Relaxed surfaces of K2AuBi (Cmcm)

Miller indices refer to the conventional cell with roughly a = 10.6 Å, b = 8.0 Å, c = 6.6 Å. A slab's termination, or an adsorbate's site, needn't be the most stable one. Unless it was free, the lattice is the bulk crystal's, which may come from another functional.

A (100) slab (6 Au, 6 Bi and 12 K atoms), relaxed in r2SCAN:
24
Lattice="6.7201 0 0 0 7.8852 0 0 0 29.9006" pbc="T T F"
K 1.68 2.179 7.894
K 5.04 5.707 7.894
Bi 5.04 2.172 9.547
Bi 1.68 5.713 9.547
Au 0 0 9.767
Au 3.36 0 9.767
K 1.68 2.595 11.477
K 5.04 5.29 11.477
K 5.04 1.392 13.107
K 1.68 6.494 13.107
Bi 1.68 1.769 14.95
Au 0 3.943 14.95
Au 3.36 3.943 14.95
Bi 5.04 6.116 14.95
K 5.04 1.392 16.793
K 1.68 6.494 16.793
K 1.68 2.595 18.423
K 5.04 5.29 18.423
Au 0 0 20.134
Au 3.36 0 20.134
Bi 5.04 2.172 20.354
Bi 1.68 5.713 20.354
K 1.68 2.179 22.006
K 5.04 5.707 22.006

A (310) slab (8 Au, 8 Bi and 16 K atoms), relaxed in r2SCAN:
32
Lattice="6.7201 0 0 0 12.9842 0 0 0 30.6953" pbc="T T F"
K 1.68 10.405 8.153
Bi 5.04 12.083 9.424
K 5.04 7.33 9.969
Au 3.547 10.172 10.759
Au 6.533 10.172 10.759
K 1.68 0.095 10.954
K 1.68 4.463 11.28
Bi 1.68 8.223 11.358
Bi 5.04 5.007 12.779
K 5.04 0.14 12.956
K 5.04 8.609 13.416
Au 3.381 3.081 13.831
Au 6.699 3.081 13.831
K 1.68 10.455 14.226
K 1.68 6.196 14.399
Bi 1.68 1.041 14.546
Bi 5.04 10.836 16.149
K 5.04 5.681 16.296
K 5.04 1.423 16.469
Au 0.021 8.796 16.864
Au 3.339 8.796 16.864
K 1.68 3.268 17.279
K 1.68 11.738 17.739
Bi 1.68 6.87 17.917
Bi 5.04 3.654 19.337
K 5.04 7.414 19.416
K 5.04 11.783 19.741
Au 0.187 1.705 19.937
Au 3.173 1.705 19.937
K 1.68 4.547 20.727
Bi 1.68 12.779 21.271
K 5.04 1.472 22.543
